Relaxed surfaces of Y3Te4 (R-3m)

Miller indices refer to the conventional cell with roughly a = 4.3 Å, c = 42.9 Å. A slab's termination, or an adsorbate's site, needn't be the most stable one. Unless it was free, the lattice is the bulk crystal's, which may come from another functional.

A (0001) slab (4 Te and 3 Y atoms), relaxed in r2SCAN+rVV10:
7
Lattice="4.3378 0 0 -2.1689 3.7566 0 0 0 26.0699" pbc="T T F"
Te 0 0 7.646
Y 0 2.504 9.243
Te 2.169 1.252 11.222
Y 0 0 13.035
Te 0 2.504 14.847
Y 2.169 1.252 16.827
Te 0 0 18.424
